Relaxed surfaces of CdZn2O3 (Cmc21)

Miller indices refer to the conventional cell with roughly a = 10.1 Å, b = 5.8 Å, c = 5.4 Å. A slab's termination, or an adsorbate's site, needn't be the most stable one. Unless it was free, the lattice is the bulk crystal's, which may come from another functional.

A (313) slab (14 Cd, 42 O and 28 Zn atoms), relaxed in r2SCAN with the first 34 atoms held:
84
Lattice="10.1065 0 0 -5.0662 10.2522 0 0 0 25.0633" pbc="T T F"
O 0.978 0.724 10.395
O 2.673 6.244 10.425
Zn 0.823 9.877 10.525
O 7.425 0.85 10.587
Zn -2.503 9.813 10.564
Cd 4.147 9.828 10.59
O 4.209 0.625 10.724
Zn -0.84 4.257 10.825
Zn 2.486 4.321 10.786
Cd 5.942 4.338 10.812
O 4.071 3.636 11.741
O 0.84 3.974 11.805
O 7.73 3.749 11.942
O 0.97 8.481 11.912
Zn 5.88 7.382 12.042
Cd -0.902 7.333 12.107
Zn 2.554 7.318 12.081
O -2.69 8.608 12.105
O 4.2 8.382 12.241
Cd 0.893 1.843 12.329
Zn 4.218 1.762 12.342
Zn 7.544 1.826 12.303
O 9.128 1.141 13.258
O 5.898 1.479 13.322
O 6.027 5.986 13.429
O 2.681 1.254 13.459
Cd 4.156 4.838 13.624
Zn 7.612 4.823 13.598
Zn 0.831 4.887 13.559
O 2.368 6.113 13.622
O -0.849 5.888 13.759
Zn -2.572 9.583 13.82
Cd 0.885 9.6 13.846
Zn 4.209 9.52 13.859
O 1.02 5.817 7.391
O 2.888 0.694 7.601
Cd -0.796 4.859 7.648
O -2.691 5.684 7.585
O 8.863 0.804 7.833
Zn 5.952 4.595 7.818
Zn 2.509 4.823 7.791
O 4.265 5.351 7.842
Cd -4.175 9.879 8.014
Zn -0.997 9.563 8.097
Zn 2.672 9.568 8.088
O 0.839 9.139 8.586
O 4.194 8.541 8.738
Zn 7.756 2.002 8.943
Cd 4.065 2.054 8.914
O 6.053 2.974 8.864
O -2.456 8.635 8.977
O 2.298 3.354 9.067
Zn 0.763 2.24 9.198
O -0.84 3.248 9.164
Zn -2.59 6.751 9.229
Zn 4.263 6.701 9.258
Cd 0.91 6.97 9.277
O -0.932 6.153 10.204
O 5.905 6.421 10.319
O -1 8.817 14.73
O -4.226 9.186 14.88
O 1.074 3.478 14.996
O 2.724 9.055 14.983
O 7.451 3.612 15.14
Zn 2.638 2.226 15.167
Cd -0.86 2.44 15.15
Zn 5.909 2.372 15.153
O 4.2 3.355 15.262
Zn 2.442 7.222 15.306
Cd 5.84 7.057 15.423
Zn -0.845 6.955 15.457
O 5.963 0.725 16.185
O 3.85 6.1 16.178
O 0.861 6.778 16.348
Zn 0.799 0.189 16.362
Zn 7.688 0.162 16.403
O -2.437 6.505 16.422
Cd 1.745 4.896 16.451
Cd -0.952 10.093 16.523
O 2.414 1.035 16.688
O 9.285 0.966 16.785
Zn 4.643 4.529 16.838
Zn 7.253 4.75 16.825
O 6.002 3.828 17.784

A (023) slab (14 Cd, 42 O and 28 Zn atoms), relaxed in r2SCAN with the first 33 atoms held:
84
Lattice="10.1194 0 0 -5.0597 10.2427 0 0 0 24.6702" pbc="T T F"
Cd 0 0.486 10.34
O 0 9.861 10.315
Zn 3.33 0.567 10.354
Zn 6.789 0.567 10.354
O -3.221 9.53 10.383
O 3.221 9.53 10.383
Zn -1.73 6.075 10.589
Zn 1.73 6.075 10.589
Cd 5.06 6.125 10.655
O 0 6.546 11.414
O -3.221 6.637 11.74
O 3.221 6.637 11.74
O 0 2.109 11.831
O 3.221 1.778 11.899
O 6.899 1.778 11.899
Cd 5.06 2.977 11.857
Zn 1.73 3.058 11.87
Zn 8.39 3.058 11.87
Zn -3.33 8.566 12.106
Zn 3.33 8.566 12.106
Cd 0 8.615 12.172
O 5.06 9.036 12.931
O 5.06 4.6 13.348
O -1.839 9.128 13.256
O 1.839 9.128 13.256
O -1.839 4.269 13.416
O 1.839 4.269 13.416
Cd 0 5.468 13.373
Zn 3.33 5.549 13.387
Zn 6.789 5.549 13.387
Zn 3.33 0.815 13.622
Zn 6.789 0.815 13.622
Cd 0 0.864 13.688
O 0 4.797 7.33
O 3.303 4.683 7.361
O 6.816 4.683 7.361
Cd 5.06 5.803 7.488
Zn -1.677 5.518 7.572
Zn 1.677 5.518 7.572
O -2.038 9.535 7.581
O 2.038 9.535 7.581
Cd 5.06 0.643 7.893
Zn 1.841 0.744 7.87
Zn 8.279 0.744 7.87
O 0 1.288 8.195
O 3.287 1.745 8.728
O 6.832 1.745 8.728
O 5.06 7.611 8.73
Zn -3.197 8.353 8.739
Zn 3.197 8.353 8.739
Cd 0 8.199 8.759
O -1.797 6.984 8.855
O 1.797 6.984 8.855
Zn 3.365 3.645 9.016
Zn 6.755 3.645 9.016
Cd 0 3.437 9.064
O 5.06 4.1 9.929
O -1.799 4.12 10.181
O 1.799 4.12 10.181
O 5.06 1.25 14.486
O 1.885 1.445 14.742
O 8.234 1.445 14.742
O -3.124 6.739 14.915
O 3.124 6.739 14.915
O 0 7.209 14.945
Zn -1.791 8.107 14.949
Zn 1.791 8.107 14.949
Cd 5.06 7.923 15.067
Zn 1.756 3.322 15.204
Zn 8.364 3.322 15.204
Cd 5.06 3.298 15.254
O 0 3.691 16.019
O 5.06 9.883 16.014
Zn 1.76 0.131 16.164
Zn 8.36 0.131 16.164
O 3.223 3.896 16.288
O 6.896 3.896 16.288
Cd 0 5.677 16.33
Cd 0 10.207 16.287
Zn 3.674 5.661 16.508
Zn 6.445 5.661 16.508
O -1.848 9.296 16.509
O 1.848 9.296 16.509
O 5.06 6.727 17.083

A (113) slab (14 Cd, 42 O and 28 Zn atoms), relaxed in r2SCAN with the first 32 atoms held:
84
Lattice="5.84 0 0 -2.9423 16.0683 0 0 0 25.8608" pbc="T T F"
Zn -0.534 13.719 10.796
O 0.289 15.502 10.901
Zn 0.435 4.864 11.084
O -0.319 6.676 11.179
Zn 2.463 12.09 11.369
O -2.365 13.769 11.51
O 2.348 4.88 11.566
Zn 3.432 3.234 11.657
O 0.549 12.378 11.755
Cd -0.53 10.469 11.97
Cd 0.515 1.737 12.215
O -0.578 3.641 12.246
Zn 2.393 8.952 12.471
O 3.216 10.735 12.576
Zn 3.362 0.096 12.76
O 2.609 1.909 12.854
Zn -0.45 7.322 13.044
O 5.276 0.113 13.241
O 0.563 9.002 13.185
Zn -2.423 14.535 13.332
O 3.477 7.611 13.43
Cd 2.397 5.701 13.645
Cd 0.5 13.038 13.89
O -0.592 14.942 13.921
Zn -0.519 4.184 14.146
O 0.304 5.967 14.251
Zn 3.348 11.397 14.435
O 2.594 13.21 14.529
Zn 2.477 2.554 14.719
O 3.49 4.234 14.86
O -0.579 11.413 14.916
Zn 0.505 9.767 15.007
Cd 0.678 0.303 7.478
O 0.569 2.382 7.455
Zn 2.123 7.477 7.828
O 2.332 9.347 7.773
O -0.18 16.024 7.929
Zn 0.673 14.403 8.128
O 0.265 7.259 8.154
O 2.604 14.504 8.172
Zn -0.822 5.781 8.318
O 3.103 5.837 8.298
Cd 2.05 3.808 8.381
Cd 0.815 10.803 8.629
Zn -2.199 12.957 8.628
O -0.299 12.897 8.797
Zn 5.262 2.533 9.014
O 0.077 4.379 9.26
Zn 3.425 9.662 9.313
O 2.708 11.574 9.494
Zn 2.53 0.849 9.653
O 3.452 2.571 9.732
O -0.591 9.695 9.889
Zn 0.447 8.018 9.958
O 0.57 1.122 10.089
Cd 2.415 15.326 10.397
Cd 3.384 6.516 10.586
O 2.32 8.417 10.557
Cd 5.362 0.96 15.213
O 0.565 2.885 15.227
Cd 3.381 8.335 15.504
O 2.317 10.181 15.581
Zn -0.398 15.457 15.842
O 3.291 1.241 15.962
Zn 0.435 6.659 16.135
O -0.36 8.44 16.245
O 2.339 6.618 16.533
Zn 2.53 13.674 16.476
O -2.274 15.5 16.526
Zn 3.269 4.904 16.653
O 0.745 14.287 16.77
Cd -0.349 12.463 17.099
O -0.775 5.554 17.342
Cd 0.365 3.689 17.435
O 3.415 12.375 17.499
Zn 3.46 2.191 17.645
Zn 2.504 10.693 17.579
Zn 0.031 0.446 17.847
O 2.435 3.693 17.902
Zn -0.542 9.648 17.881
Cd 3.843 7.151 18.167
O 0.715 10.895 18.165
O 3.566 9.183 18.379
O 5.156 1.947 18.466

A (312) slab (12 Cd, 36 O and 24 Zn atoms), relaxed in r2SCAN with the first 30 atoms held:
72
Lattice="7.9042 0 0 0.011 10.1065 0 0 0 27.2307" pbc="T T F"
O 6.481 4.072 11.41
O 6.646 7.731 11.574
Zn 5.433 9.269 11.748
O 6.444 0.842 11.752
Zn 5.371 2.489 11.798
Cd 5.394 5.945 11.822
O 1.69 0.976 12.172
O 2.038 4.207 12.17
O 1.846 7.423 12.348
Zn 7.871 0.831 13.121
Cd 0.046 4.156 13.093
Zn 0.029 7.612 13.071
O 4.329 9.124 13.377
O 4.483 2.676 13.542
Zn 3.27 4.214 13.716
O 4.292 5.893 13.72
Cd 3.231 0.89 13.789
Zn 3.219 7.54 13.766
O 7.442 6.028 14.14
O 7.79 9.258 14.138
O 7.588 2.368 14.315
Zn 5.77 2.557 15.039
Zn 5.719 5.883 15.089
Cd 5.799 9.207 15.061
O 2.167 4.068 15.345
O 2.332 7.728 15.51
O 2.129 0.838 15.687
Zn 1.056 2.485 15.734
Zn 1.118 9.265 15.684
Cd 1.08 5.941 15.757
Cd 6.73 9.267 7.918
O 6.182 1.105 8.334
O 6.238 7.327 8.416
Cd 2.938 4.206 9.259
Zn 4.685 0.926 9.447
Zn 4.649 7.509 9.386
O 0.592 9.176 9.462
O 1.155 2.891 9.579
O 0.873 5.829 9.742
Zn 7.678 7.415 9.846
Cd 7.795 1.115 9.921
Zn 7.803 4.257 10.078
O 3.834 5.967 10.135
O 4.192 9.264 10.108
O 3.992 2.47 10.3
Cd 2.149 9.189 11.031
Zn 2.14 5.945 11.238
Zn 2.263 2.504 11.254
O 5.727 4.199 16.032
O 5.279 1.006 16.097
O 5.355 7.392 16.202
Cd 3.755 4.107 16.984
Zn 3.584 7.677 17.026
O 7.629 9.046 17.035
Zn 3.54 0.725 17.067
O 0.273 2.742 17.613
O 7.786 5.921 17.648
Cd 6.994 0.834 17.735
Zn 6.818 4.215 17.707
O 2.93 6 17.719
Zn 6.637 7.53 17.754
O 3.497 9.244 18.084
O 3.271 2.29 18.212
Zn 1.326 5.729 18.803
Zn 1.7 3.106 18.892
O 5.43 4.058 19.009
Zn 4.906 2.3 19.291
Zn 4.95 9.18 19.312
O 5.556 7.412 19.389
O 5.792 0.721 19.585
Cd 4.21 5.743 19.603
O 2.153 4.583 20.007
